Relaxed point defects in LaIr4Sn3Sb9 (R3)

Each is one defect in a periodic cell, named by the atoms that it adds and removes. Nearby atoms may have rearranged, and its site needn't be the most stable one. Unless it was free, the lattice is the bulk crystal's, which may come from another functional.

One interstitial La atom (Ir16La5Sb36Sn12, charge +3), loosely relaxed in r2SCAN+rVV10:
69
Lattice="6.5968 -3.8087 -10.7698 0 7.6173 -10.7698 6.5968 3.8087 10.7698" pbc="T T T"
Ir 6.637 3.833 -17.436
Sb 4.327 6.301 -14.465
Sb 5.585 0.641 -14.309
La 6.588 3.948 -13.476
Sn 8.856 1.33 -12.443
Sn 3.313 3.145 -12.435
Ir 6.597 -0.045 -12.068
Ir 9.924 5.676 -12.118
Ir 3.326 5.774 -12.113
Sb 5.406 1.934 -10.786
Sb 8.828 3.705 -10.793
Sb 5.603 5.834 -10.789
Sn 2.261 5.148 -9.798
Sn 9.886 6.946 -9.796
Sn 7.698 -0.57 -9.737
Ir 6.609 3.822 -9.391
Sb 3.329 0.727 -9.053
Sb 10.912 2.524 -9.074
Sb 5.586 8.212 -9.052
Sb 12.489 6.33 -8.891
Sb 5.591 -1.793 -8.097
Sb 7.642 1.77 -8.068
Sb 4.302 3.941 -8.126
Sb 2.271 7.522 -8.126
Sb 7.858 5.718 -8.026
Sn 1.189 3.132 -7.145
Sn 8.842 8.913 -7.076
Ir 3.396 1.89 -6.704
Ir 9.914 1.919 -6.702
Ir 6.584 7.616 -6.715
La 11.7 4.668 -6.617
Sb 5.608 0.556 -6.38
Sb 4.314 6.366 -6.424
Sb 8.88 4.197 -5.87
Sb 7.871 -1.876 -5.353
La 5.942 3.796 -5.383
Sb 10.896 7.722 -5.38
Sb 1.128 5.655 -5.316
Sn 3.175 3.106 -4.366
Sn 7.686 7.033 -4.395
Sn 8.819 1.298 -4.344
Ir 6.571 -0.026 -4.017
Ir 3.36 5.734 -4.033
Ir 9.953 5.697 -3.966
Sb 3.322 8.337 -3.683
Sb 1.278 1.996 -2.76
Sb 10.88 0.113 -2.681
Sb 5.388 1.93 -2.706
Sb 8.834 3.674 -2.652
Sb 5.608 5.819 -2.664
Sb 7.674 9.356 -2.69
Sn 7.679 -0.592 -1.694
Ir 6.602 3.806 -1.261
Sb 3.358 0.748 -0.995
Sb 10.905 2.5 -0.96
Sb 5.579 8.205 -0.981
La 0.144 0.317 -0.531
Sb 7.643 1.745 0.02
Sb 4.323 3.945 0.029
Sb 7.871 5.729 0.035
Ir 3.359 1.898 1.355
Ir 9.881 1.954 1.385
Ir 6.597 7.589 1.36
La 6.609 3.717 2.528
Sn 3.325 3.119 3.691
Sb 8.844 3.688 5.343
Sb 5.393 1.932 5.372
Sb 5.6 5.686 5.368
Ir 6.619 3.806 6.817

One interstitial La atom (Ir16La5Sb36Sn12, charge +1), loosely relaxed in r2SCAN+rVV10:
69
Lattice="6.5968 -3.8087 -10.7698 0 7.6173 -10.7698 6.5968 3.8087 10.7698" pbc="T T T"
Ir 6.655 3.822 -17.411
Sb 4.335 6.294 -14.466
Sb 5.59 0.61 -14.326
La 6.588 3.904 -13.57
Sn 7.687 6.993 -12.464
Sn 8.856 1.309 -12.449
Sn 3.333 3.124 -12.441
Ir 6.611 -0.068 -12.073
Ir 9.934 5.662 -12.1
Ir 3.329 5.759 -12.114
Sb 5.417 1.909 -10.79
Sb 8.831 3.683 -10.802
Sb 5.615 5.792 -10.794
Sn 2.257 5.134 -9.803
Sn 9.907 6.923 -9.773
Sn 7.697 -0.606 -9.732
Ir 6.621 3.793 -9.378
Sb 3.332 0.709 -9.051
Sb 10.913 2.511 -9.075
Sb 5.598 8.181 -9.059
Sb 12.52 6.323 -8.894
Sb 5.616 -1.818 -8.102
Sb 4.298 3.931 -8.134
Sb 2.272 7.509 -8.123
Sb 7.654 1.743 -8.048
Sb 7.895 5.68 -8.015
Sn 1.168 3.123 -7.148
Sn 8.856 8.89 -7.073
Ir 3.388 1.88 -6.701
Ir 9.937 1.88 -6.705
Ir 6.603 7.585 -6.722
La 11.64 4.672 -6.649
Sb 5.617 0.553 -6.377
Sb 4.322 6.356 -6.417
Sb 8.844 4.155 -5.831
La 5.914 3.796 -5.411
Sb 10.904 7.711 -5.393
Sb 7.889 -1.885 -5.347
Sb 1.126 5.612 -5.34
Sn 8.83 1.278 -4.359
Sn 3.169 3.096 -4.368
Sn 7.688 6.971 -4.395
Ir 6.579 -0.042 -4.012
Ir 3.351 5.719 -4.027
Ir 9.977 5.693 -3.972
Sb 3.332 8.32 -3.669
Sb 1.284 1.974 -2.763
Sb 10.887 0.091 -2.682
Sb 5.395 1.923 -2.719
Sb 8.849 3.655 -2.657
Sb 5.631 5.813 -2.688
Sb 7.67 9.326 -2.695
Ir 6.611 3.792 -1.271
Sb 3.37 0.733 -1.005
Sb 10.918 2.474 -0.966
Sb 5.598 8.204 -0.985
La 0.144 0.292 -0.56
Sb 7.656 1.731 0.011
Sb 4.318 3.93 0.016
Sb 7.879 5.716 0.026
Ir 3.372 1.878 1.348
Ir 9.891 1.934 1.386
Ir 6.602 7.565 1.356
La 6.612 3.703 2.511
Sn 3.343 3.094 3.685
Sb 8.856 3.666 5.341
Sb 5.413 1.902 5.365
Sb 5.606 5.686 5.367
Ir 6.631 3.786 6.801

One interstitial Ir atom (Ir17La4Sb36Sn12, charge -1), loosely relaxed in r2SCAN+rVV10:
69
Lattice="6.5968 -3.8087 -10.7698 0 7.6173 -10.7698 6.5968 3.8087 10.7698" pbc="T T T"
Ir 6.648 3.843 -17.613
Sb 7.838 5.7 -16.159
Ir 5.823 2.589 -15.269
La 6.745 3.856 -13.305
Sn 8.808 1.276 -12.525
Sn 3.321 3.115 -12.524
Ir 3.304 5.739 -12.115
Ir 9.926 5.679 -12.11
Ir 6.565 -0.107 -12.032
Sb 5.384 1.905 -10.808
Sb 8.864 3.672 -10.775
Sb 5.586 5.827 -10.781
Sn 2.245 5.093 -9.79
Sn 9.904 6.939 -9.791
Sn 7.678 -0.608 -9.73
Ir 6.602 3.809 -9.381
Sb 3.287 0.733 -9.071
Sb 10.919 2.493 -9.075
Sb 2.279 7.495 -8.173
Sb 5.564 -1.782 -8.11
Sb 7.629 1.77 -8.054
Sb 4.312 3.925 -8.072
Sb 7.859 5.743 -8.078
Sb 11.991 5.75 -8.148
Sn 9.88 -0.69 -7.075
Ir 3.332 1.893 -6.732
Ir 9.899 1.942 -6.735
Ir 6.57 7.609 -6.735
Sb 5.576 0.627 -6.353
Sb 9.902 4.537 -6.393
Sb 4.38 6.295 -6.415
Sb 1.296 5.576 -5.574
La 6.664 3.894 -5.486
Sb 10.713 7.917 -5.45
Sn 8.835 1.271 -4.407
Sn 3.343 3.114 -4.4
Sn 7.64 7.055 -4.398
Ir 3.406 5.729 -4.056
Ir 6.57 -0.047 -4.032
Ir 9.778 5.626 -4.036
Sb 4.294 -1.29 -3.705
Sb 3.312 8.323 -3.7
Sb 11.985 4.172 -3.52
Sb 10.897 0.102 -2.679
Sb 1.272 1.917 -2.672
Sb 5.396 1.92 -2.73
Sb 8.786 3.636 -2.713
Sb 5.623 5.816 -2.7
Sb 7.627 9.395 -2.666
Sn 7.671 -0.598 -1.698
Ir 6.584 3.803 -1.277
Sb 3.313 0.716 -0.985
Sb 10.901 2.433 -0.964
Sb 5.577 8.225 -0.977
La 0.018 0.066 -0.099
Sb 7.623 1.753 0.004
Sb 4.269 3.943 -0.023
Sb 7.864 5.739 -0.003
Ir 3.358 1.903 1.348
Ir 9.873 1.952 1.352
Ir 6.569 7.58 1.352
Sb 5.577 0.609 1.701
La 6.52 3.885 2.471
Sn 8.715 1.411 3.614
Sn 7.655 6.974 3.669
Sb 5.377 1.949 5.343
Sb 8.802 3.726 5.347
Sb 5.593 5.793 5.334
Ir 6.59 3.817 6.793

One interstitial Ir atom (Ir17La4Sb36Sn12, charge -3), relaxed in r2SCAN+rVV10:
69
Lattice="6.5968 -3.8087 -10.7698 0 7.6173 -10.7698 6.5968 3.8087 10.7698" pbc="T T T"
Ir 6.649 3.845 -17.424
Sb 5.601 0.626 -14.371
La 6.351 3.931 -13.812
Sn 8.848 1.296 -12.465
Sn 3.34 3.121 -12.422
Sn 7.679 7.01 -12.445
Ir 6.599 -0.061 -12.071
Ir 9.986 5.721 -12.105
Ir 3.336 5.751 -12.135
Sb 8.365 3.784 -11.295
Sb 5.401 1.915 -10.773
Sb 5.613 5.817 -10.778
Sn 7.694 -0.651 -9.771
Sn 2.32 5.14 -9.797
Sn 9.919 6.895 -9.774
Sb 10.669 2.602 -9.375
Ir 6.594 3.787 -9.303
Sb 12.154 5.873 -8.27
Sb 5.625 -1.815 -8.107
Sb 7.693 1.735 -8.109
Sb 4.317 3.918 -8.065
Sb 7.894 5.698 -8.076
Sb 2.268 7.498 -8.1
Ir 11.794 3.51 -7.338
Sn 1.211 3.378 -7.105
Ir 3.331 1.881 -6.711
Ir 6.606 7.534 -6.707
Ir 9.784 1.801 -6.592
Sb 5.58 0.592 -6.366
Sb 4.351 6.273 -6.373
Sb 9.696 4.438 -6.22
La 6.52 3.771 -5.569
Sb 10.856 7.687 -5.477
Sb 7.891 -1.87 -5.356
Sb 1.075 5.614 -5.324
Sb 12.063 2.03 -5.218
Sn 3.311 3.108 -4.375
Sn 7.692 6.981 -4.383
Sn 8.783 1.267 -4.3
Ir 6.541 -0.065 -4.004
Ir 3.349 5.729 -4.022
Ir 9.96 5.711 -3.964
Sb 4.26 -1.327 -3.765
Sb 3.322 8.33 -3.675
Sb 10.912 0.105 -2.673
Sb 1.285 1.911 -2.67
Sb 5.393 1.917 -2.719
Sb 8.846 3.677 -2.705
Sb 5.629 5.77 -2.735
Sb 7.655 9.353 -2.693
Ir 6.63 3.79 -1.299
Sb 3.331 0.709 -0.971
Sb 10.953 2.46 -0.99
Sb 5.554 8.149 -0.999
Sb 4.352 3.909 0.044
Sb 7.914 5.696 -0.014
Sb 7.65 1.762 0.052
Ir 6.725 7.599 1.209
Ir 3.352 1.861 1.374
Ir 9.945 1.899 1.35
Sb 5.619 0.629 1.74
Sb 9.89 4.489 1.722
La 6.366 4.279 2.683
Sn 8.787 1.333 3.635
Sn 3.325 3.078 3.696
Sb 5.419 1.899 5.344
Sb 8.772 3.68 5.278
Ir 6.617 3.791 6.795
La 6.59 3.758 10.546

One interstitial Sn atom (Ir16La4Sb36Sn13, charge +2), loosely relaxed in r2SCAN+rVV10:
69
Lattice="6.5968 -3.8087 -10.7698 0 7.6173 -10.7698 6.5968 3.8087 10.7698" pbc="T T T"
Ir 6.609 3.698 -17.435
Sb 7.833 5.676 -16.151
Sb 9.889 4.502 -14.448
Sb 4.306 6.142 -14.308
La 6.692 3.689 -13.549
Sn 7.615 6.94 -12.472
Sn 3.301 3.094 -12.424
Ir 6.548 -0.042 -12.073
Ir 9.892 5.642 -12.103
Ir 3.248 5.727 -11.999
Sb 5.372 1.903 -10.774
Sb 8.809 3.648 -10.793
Sb 5.557 5.783 -10.75
Sn 7.674 -0.609 -9.755
Sn 9.892 6.868 -9.787
Sn 2.21 5.04 -9.69
Ir 6.587 3.783 -9.379
Sb 5.559 8.175 -9.008
Sb 5.636 -2.093 -8.319
Sb 7.648 1.757 -8.054
Sb 7.857 5.717 -8.097
Sb 11.976 5.665 -8.108
Sb 2.232 7.459 -8.086
Sb 4.307 3.885 -8.031
Sn 9.876 -0.709 -7.053
Sn 8.807 8.861 -7.111
Ir 3.342 1.779 -6.687
Ir 9.906 1.899 -6.704
Ir 6.568 7.548 -6.652
Sb 9.943 4.492 -6.378
Sb 4.28 6.266 -6.375
Sn 4.817 -0.535 -6.249
Sb 5.921 1.854 -5.839
Sb 1.04 5.482 -5.351
Sb 10.92 7.65 -5.352
La 6.912 4.585 -5.233
Sn 8.803 1.278 -4.372
Sn 3.295 3.103 -4.352
Sn 7.76 7.29 -4.279
Ir 6.498 -0.101 -4.041
Ir 3.296 5.722 -4.003
Ir 9.871 5.667 -4.006
Sb 12.132 4.37 -3.645
Sb 5.333 1.893 -2.66
Sb 8.828 3.632 -2.668
Sb 10.83 0.085 -2.648
Sb 1.235 1.916 -2.642
Sb 5.572 5.843 -2.638
Sb 7.589 9.427 -2.544
Sn 2.238 5.058 -1.674
Ir 6.58 3.776 -1.272
Sb 10.906 2.463 -0.987
Sb 3.282 0.705 -0.925
Sb 5.536 8.188 -0.91
Sb 7.599 1.696 0.004
Sb 4.281 3.885 0.026
Sb 7.852 5.685 0.036
Ir 9.856 1.864 1.319
Ir 3.326 1.86 1.408
Ir 6.556 7.509 1.399
Sb 9.906 4.466 1.706
Sb 4.308 6.238 1.713
La 6.542 3.772 2.52
Sn 7.661 6.909 3.717
Sb 5.356 1.915 5.38
Sb 8.654 3.641 5.364
Sb 5.56 5.771 5.405
Ir 6.53 3.797 6.875
La 6.637 3.798 10.567

One interstitial Sn atom (Ir16La4Sb36Sn13, charge +4), loosely relaxed in r2SCAN+rVV10:
69
Lattice="6.5968 -3.8087 -10.7698 0 7.6173 -10.7698 6.5968 3.8087 10.7698" pbc="T T T"
Ir 6.654 3.877 -17.42
Sb 4.334 6.278 -14.464
Sb 5.59 0.607 -14.399
La 6.603 3.879 -13.636
Sn 8.825 1.319 -12.485
Sn 7.672 7.006 -12.478
Sn 3.335 3.142 -12.398
Ir 6.583 -0.044 -12.082
Ir 9.924 5.666 -12.113
Ir 3.308 5.762 -12.09
Sb 5.404 1.926 -10.789
Sb 8.777 3.703 -10.839
Sb 5.598 5.807 -10.802
Sn 7.702 -0.579 -9.754
Sn 2.242 5.124 -9.765
Sn 9.833 6.977 -9.838
Ir 6.607 3.813 -9.373
Sb 5.589 8.201 -9.054
Sb 3.329 0.73 -9.04
Sb 12.237 6.22 -8.537
Sb 5.596 -1.777 -8.104
Sb 7.641 1.77 -8.064
Sb 4.318 3.933 -8.099
Sb 7.83 5.743 -8.066
Sb 2.279 7.521 -8.101
Sn 1.24 3.192 -7.117
Sn 11.696 4.03 -7.086
Sn 8.857 8.904 -7.061
Ir 9.953 1.939 -6.751
Ir 3.402 1.879 -6.681
Ir 6.584 7.613 -6.707
Sb 5.606 0.552 -6.371
Sb 4.328 6.339 -6.397
Sb 9.203 4.41 -5.987
Sb 7.909 -1.843 -5.364
La 6.131 3.766 -5.402
Sb 1.061 5.606 -5.369
Sb 10.923 7.697 -5.385
Sn 8.845 1.322 -4.361
Sn 7.676 7.022 -4.379
Sn 3.219 3.111 -4.345
Ir 6.587 -0.021 -4.027
Ir 3.33 5.738 -4.043
Ir 9.977 5.731 -3.929
Sb 3.331 8.329 -3.688
Sb 5.407 1.913 -2.719
Sb 1.285 1.956 -2.685
Sb 8.861 3.684 -2.664
Sb 5.598 5.805 -2.69
Sb 7.675 9.332 -2.662
Sb 10.899 0.106 -2.648
Ir 6.615 3.798 -1.286
Sb 3.362 0.72 -0.989
Sb 10.929 2.485 -0.96
Sb 5.566 8.2 -0.978
La 0.155 0.163 -0.36
Sb 4.306 3.828 -0.082
Sb 7.647 1.747 0.012
Sb 7.864 5.717 0.028
Ir 3.36 1.883 1.355
Ir 9.888 1.959 1.384
Ir 6.551 7.553 1.376
Sb 4.25 6.163 1.5
La 6.642 3.72 2.539
Sn 3.344 3.123 3.675
Sb 5.422 1.933 5.392
Sb 8.857 3.672 5.375
Sb 5.592 5.693 5.481
Ir 6.643 3.774 6.87

One interstitial Sn atom (Ir16La4Sb36Sn13, charge -2), relaxed in r2SCAN+rVV10:
69
Lattice="6.5968 -3.8087 -10.7698 0 7.6173 -10.7698 6.5968 3.8087 10.7698" pbc="T T T"
Ir 6.627 3.717 -17.374
Sb 7.823 5.707 -16.139
Sb 9.894 4.514 -14.435
Sb 4.545 5.938 -14.183
La 6.761 3.711 -13.508
Sn 8.819 1.265 -12.449
Sn 3.309 3.106 -12.412
Sn 7.647 6.957 -12.435
Ir 6.554 -0.037 -12.075
Ir 9.906 5.642 -12.069
Ir 3.238 5.729 -11.941
Sb 5.369 1.898 -10.764
Sb 8.818 3.653 -10.782
Sb 5.579 5.786 -10.737
Sn 7.663 -0.643 -9.758
Sn 9.93 6.906 -9.763
Sn 2.213 5.056 -9.655
Ir 6.598 3.779 -9.368
Sb 10.89 2.468 -9.064
Sb 3.31 0.677 -9.05
Sb 5.558 8.163 -8.992
Sb 5.694 -2.143 -8.408
Sb 7.646 1.723 -8.067
Sb 7.862 5.711 -8.068
Sb 11.987 5.723 -8.102
Sb 2.225 7.467 -8.064
Sb 4.32 3.902 -8.023
Sn 8.79 8.864 -7.099
Sn 9.87 -0.713 -7.037
Ir 3.343 1.847 -6.707
Ir 9.908 1.902 -6.712
Ir 6.545 7.531 -6.64
Sb 9.935 4.497 -6.36
Sb 4.28 6.263 -6.358
Sn 4.519 -0.695 -6.135
Sb 5.904 1.684 -5.904
Sb 1.032 5.493 -5.319
Sb 10.908 7.657 -5.328
La 6.871 4.487 -5.207
Sn 8.834 1.29 -4.364
Sn 3.319 3.096 -4.371
Sn 7.765 7.246 -4.309
Ir 6.593 -0.069 -3.995
Ir 3.304 5.719 -3.992
Ir 9.862 5.653 -3.978
Sb 12.125 4.379 -3.634
Sb 1.256 1.921 -2.667
Sb 5.365 1.893 -2.687
Sb 7.701 9.463 -2.654
Sb 10.834 0.1 -2.607
Sb 8.833 3.633 -2.643
Sb 5.582 5.852 -2.64
Ir 6.569 3.783 -1.268
Sb 10.917 2.446 -0.967
Sb 3.327 0.706 -0.938
Sb 5.587 8.23 -0.942
La 0.184 -0.087 -0.3
Sb 7.59 1.706 0.026
Sb 4.241 3.897 -0.009
Sb 7.852 5.705 0.038
Ir 9.828 1.902 1.333
Ir 3.34 1.871 1.413
Ir 6.544 7.536 1.398
La 6.407 3.818 2.362
Sn 7.648 6.942 3.717
Sb 8.262 3.738 4.968
Sb 5.357 1.93 5.391
Sb 5.563 5.795 5.405
Ir 6.51 3.816 6.919

One interstitial Sn atom (Ir16La4Sb36Sn13, charge +1, atomic moments summing to 0.7 μB), relaxed in r2SCAN+rVV10:
69
Lattice="6.5968 -3.8087 -10.7698 0 7.6173 -10.7698 6.5968 3.8087 10.7698" pbc="T T T"
Ir 6.616 3.703 -17.41
Sb 7.826 5.685 -16.146
Sb 9.879 4.504 -14.44
Sb 4.28 6.174 -14.308
La 6.659 3.715 -13.571
Sn 7.612 6.941 -12.467
Sn 8.83 1.261 -12.438
Sn 3.299 3.098 -12.421
Ir 6.548 -0.039 -12.073
Ir 9.887 5.643 -12.094
Ir 3.238 5.73 -11.995
Sb 5.372 1.904 -10.771
Sb 8.803 3.649 -10.786
Sb 5.552 5.779 -10.757
Sn 7.689 -0.605 -9.765
Sn 9.9 6.88 -9.783
Sn 2.214 5.045 -9.681
Ir 6.584 3.787 -9.373
Sb 10.901 2.439 -9.052
Sb 5.562 8.172 -9.007
Sb 5.693 -2.142 -8.412
Sb 7.859 5.721 -8.093
Sb 11.981 5.686 -8.104
Sb 2.235 7.453 -8.075
Sb 7.639 1.754 -8.048
Sb 4.305 3.888 -8.021
Sn 8.821 8.866 -7.101
Sn 9.877 -0.703 -7.047
Ir 3.327 1.79 -6.686
Ir 9.904 1.908 -6.701
Ir 6.568 7.552 -6.654
Sb 9.949 4.503 -6.376
Sb 4.289 6.266 -6.364
Sn 4.808 -0.612 -6.32
Sb 5.895 1.804 -5.848
Sb 1.039 5.484 -5.341
Sb 10.907 7.67 -5.347
La 6.92 4.55 -5.24
Sn 8.795 1.28 -4.371
Sn 3.298 3.106 -4.352
Sn 7.762 7.267 -4.296
Ir 6.497 -0.105 -4.029
Ir 3.296 5.723 -3.997
Ir 9.876 5.665 -3.999
Sb 12.131 4.372 -3.639
Sb 5.334 1.896 -2.66
Sb 8.829 3.636 -2.66
Sb 10.824 0.088 -2.644
Sb 1.236 1.918 -2.645
Sb 5.576 5.839 -2.645
Sb 7.589 9.411 -2.566
Ir 6.579 3.78 -1.266
Sb 10.907 2.451 -0.989
Sb 3.29 0.706 -0.921
Sb 5.532 8.187 -0.91
Sb 7.597 1.698 0.008
Sb 4.283 3.892 0.036
Sb 7.849 5.689 0.044
Ir 9.848 1.876 1.32
Ir 3.333 1.863 1.417
Ir 6.552 7.52 1.402
Sb 9.904 4.469 1.711
La 6.553 3.772 2.535
Sn 7.655 6.921 3.718
Sb 5.355 1.914 5.387
Sb 8.659 3.65 5.373
Sb 5.561 5.778 5.406
Ir 6.528 3.8 6.877
La 6.682 3.759 10.525

One interstitial Sn atom (Ir16La4Sb36Sn13, charge +3, atomic moments summing to 0.6 μB), relaxed in r2SCAN+rVV10:
69
Lattice="6.5968 -3.8087 -10.7698 0 7.6173 -10.7698 6.5968 3.8087 10.7698" pbc="T T T"
Ir 6.658 3.878 -17.384
Sb 4.338 6.279 -14.462
Sb 5.587 0.605 -14.393
La 6.595 3.862 -13.658
Sn 8.824 1.313 -12.481
Sn 7.674 7.002 -12.473
Sn 3.333 3.144 -12.396
Ir 6.586 -0.051 -12.082
Ir 9.931 5.672 -12.103
Ir 3.304 5.764 -12.09
Sb 5.407 1.92 -10.791
Sb 8.779 3.702 -10.842
Sb 5.6 5.802 -10.801
Sn 2.234 5.128 -9.764
Sn 9.844 6.973 -9.823
Sn 7.691 -0.596 -9.75
Ir 6.609 3.807 -9.371
Sb 3.327 0.727 -9.035
Sb 5.589 8.196 -9.05
Sb 12.284 6.271 -8.591
Sb 5.604 -1.782 -8.094
Sb 7.644 1.763 -8.059
Sb 4.312 3.936 -8.104
Sb 7.842 5.732 -8.055
Sb 2.265 7.518 -8.095
Sn 1.216 3.189 -7.107
Sn 11.661 4.091 -7.117
Sn 8.859 8.901 -7.056
Ir 9.963 1.92 -6.755
Ir 3.401 1.885 -6.681
Ir 6.588 7.605 -6.705
Sb 5.608 0.558 -6.365
Sb 4.326 6.338 -6.394
Sb 9.186 4.392 -5.973
Sb 7.912 -1.841 -5.351
La 6.122 3.776 -5.42
Sb 1.061 5.596 -5.367
Sb 10.921 7.691 -5.383
Sn 8.847 1.325 -4.371
Sn 7.678 7.005 -4.374
Sn 3.228 3.115 -4.347
Ir 6.589 -0.016 -4.02
Ir 3.331 5.738 -4.037
Ir 9.979 5.734 -3.922
Sb 3.333 8.33 -3.677
Sb 10.896 0.106 -2.656
Sb 5.407 1.921 -2.72
Sb 1.289 1.963 -2.702
Sb 8.859 3.682 -2.661
Sb 5.604 5.809 -2.691
Sb 7.672 9.328 -2.674
Ir 6.613 3.799 -1.282
Sb 3.362 0.721 -0.992
Sb 10.928 2.48 -0.956
Sb 5.576 8.208 -0.976
La 0.156 0.161 -0.413
Sb 4.301 3.828 -0.075
Sb 7.646 1.748 0.018
Sb 7.863 5.716 0.033
Ir 3.357 1.875 1.356
Ir 9.884 1.958 1.392
Ir 6.549 7.548 1.379
Sb 4.248 6.166 1.503
La 6.633 3.728 2.552
Sn 3.342 3.113 3.676
Sb 5.423 1.928 5.391
Sb 8.862 3.674 5.374
Sb 5.599 5.71 5.458
Ir 6.642 3.782 6.856

One interstitial Sb atom (Ir16La4Sb37Sn12, charge +1), relaxed in r2SCAN+rVV10:
69
Lattice="6.5968 -3.8087 -10.7698 0 7.6173 -10.7698 6.5968 3.8087 10.7698" pbc="T T T"
Ir 6.595 3.743 -17.445
Sb 7.835 5.706 -16.147
Sb 4.755 5.745 -14.04
La 6.885 3.488 -13.444
Sn 7.63 6.957 -12.476
Sn 3.301 3.098 -12.427
Ir 6.556 -0.04 -12.083
Ir 9.897 5.647 -12.096
Ir 3.217 5.743 -11.978
Sb 5.359 1.893 -10.772
Sb 8.839 3.652 -10.79
Sb 5.565 5.797 -10.746
Sn 9.887 6.886 -9.776
Sn 7.642 -0.647 -9.749
Sn 2.211 5.061 -9.682
Ir 6.597 3.781 -9.4
Sb 3.31 0.68 -9.059
Sb 5.561 8.168 -9.011
Sb 5.571 -1.945 -8.151
Sb 7.696 1.736 -8.132
Sb 7.849 5.702 -8.082
Sb 11.971 5.689 -8.101
Sb 2.219 7.483 -8.087
Sb 4.319 3.906 -8.049
Sn 9.872 -0.72 -7.054
Sn 8.789 8.84 -7.121
Ir 3.381 1.825 -6.697
Ir 9.924 1.896 -6.732
Ir 6.553 7.532 -6.645
Sb 9.923 4.483 -6.378
Sb 4.27 6.271 -6.378
Sb 5.972 1.76 -5.979
Sb 4.459 -0.535 -5.821
Sb 1.036 5.502 -5.367
Sb 10.92 7.625 -5.339
La 6.847 4.526 -5.184
Sn 8.84 1.295 -4.384
Sn 3.31 3.106 -4.37
Sn 7.755 7.267 -4.291
Ir 6.544 -0.031 -4.061
Ir 9.856 5.648 -4.004
Ir 3.3 5.73 -4.003
Sb 12.127 4.363 -3.655
Sb 3.31 8.332 -3.69
Sb 1.247 1.907 -2.655
Sb 5.353 1.909 -2.692
Sb 8.838 3.628 -2.653
Sb 10.836 0.1 -2.622
Sb 5.571 5.866 -2.628
Sb 7.662 9.473 -2.615
Sn 2.273 5.005 -1.675
Ir 6.579 3.787 -1.277
Sb 3.297 0.706 -0.955
Sb 10.923 2.465 -0.964
Sb 5.575 8.237 -0.939
Sb 7.615 1.704 0.014
Sb 4.262 3.873 -0.017
Sb 7.859 5.708 0.025
Ir 9.88 1.887 1.347
Ir 3.33 1.865 1.39
Ir 6.553 7.536 1.387
Sb 4.314 6.266 1.687
La 6.395 3.789 2.334
Sn 7.666 6.93 3.699
Sb 8.232 3.754 4.953
Sb 5.36 1.921 5.386
Sb 5.563 5.789 5.399
Ir 6.519 3.807 6.91
La 6.634 3.784 10.63

One interstitial Sb atom (Ir16La4Sb37Sn12, charge +3), loosely relaxed in r2SCAN+rVV10:
69
Lattice="6.5968 -3.8087 -10.7698 0 7.6173 -10.7698 6.5968 3.8087 10.7698" pbc="T T T"
Ir 6.651 3.773 -17.534
Sb 4.444 3.926 -16.183
Sb 7.87 5.703 -16.175
Sb 4.355 6.288 -14.437
La 6.707 3.815 -13.545
Sn 8.822 1.287 -12.476
Sn 3.322 3.135 -12.459
Sn 7.658 7 -12.513
Ir 6.555 -0.021 -12.141
Ir 9.917 5.665 -12.147
Ir 3.34 5.761 -12.079
Sb 5.379 1.916 -10.826
Sb 8.824 3.674 -10.816
Sb 5.615 5.798 -10.789
Sn 7.709 -0.646 -9.854
Sn 2.224 5.09 -9.788
Sn 9.864 6.884 -9.815
Ir 6.596 3.77 -9.39
Sb 10.907 2.475 -9.095
Sb 5.617 8.211 -9.033
Sb 5.624 -1.903 -8.214
Sb 7.649 1.662 -8.155
Sb 11.992 5.695 -8.15
Sb 4.278 3.916 -8.124
Sb 7.863 5.683 -8.101
Sb 2.282 7.477 -8.146
Sn 1.085 3.171 -7.106
Ir 9.885 1.914 -6.751
Ir 3.363 1.843 -6.743
Ir 6.626 7.584 -6.664
Sb 5.469 0.276 -6.471
Sb 9.908 4.503 -6.428
Sb 4.324 6.253 -6.402
La 6.276 3.01 -5.679
Sb 1.041 5.544 -5.419
Sb 7.28 5.685 -4.827
Sn 8.319 8.094 -4.527
Sn 8.869 1.273 -4.4
Sn 3.239 3.112 -4.397
Ir 6.564 -0.029 -4.087
Ir 9.878 5.75 -4.058
Ir 3.268 5.745 -4.044
Sb 12.139 4.435 -3.704
Sb 3.317 8.328 -3.713
Sb 10.88 0.106 -2.696
Sb 1.252 1.935 -2.682
Sb 5.371 1.901 -2.7
Sb 8.817 3.661 -2.738
Sb 5.496 5.752 -2.661
Sb 7.576 9.628 -2.41
Ir 6.6 3.79 -1.276
Sb 10.912 2.509 -1.066
Sb 3.31 0.728 -0.987
Sb 5.545 8.186 -0.974
La 13.016 0.092 0.01
Sb 7.647 1.729 -0.026
Sb 4.297 3.909 0.002
Sb 7.868 5.725 -0.025
Ir 9.937 1.905 1.263
Ir 6.573 7.544 1.339
Ir 3.375 1.867 1.351
Sb 9.902 4.508 1.658
La 6.569 3.898 2.485
Sn 8.859 1.362 3.539
Sn 3.313 3.107 3.664
Sb 8.789 3.706 5.335
Sb 5.571 5.812 5.329
Sb 5.37 1.949 5.355
Ir 6.571 3.851 6.788
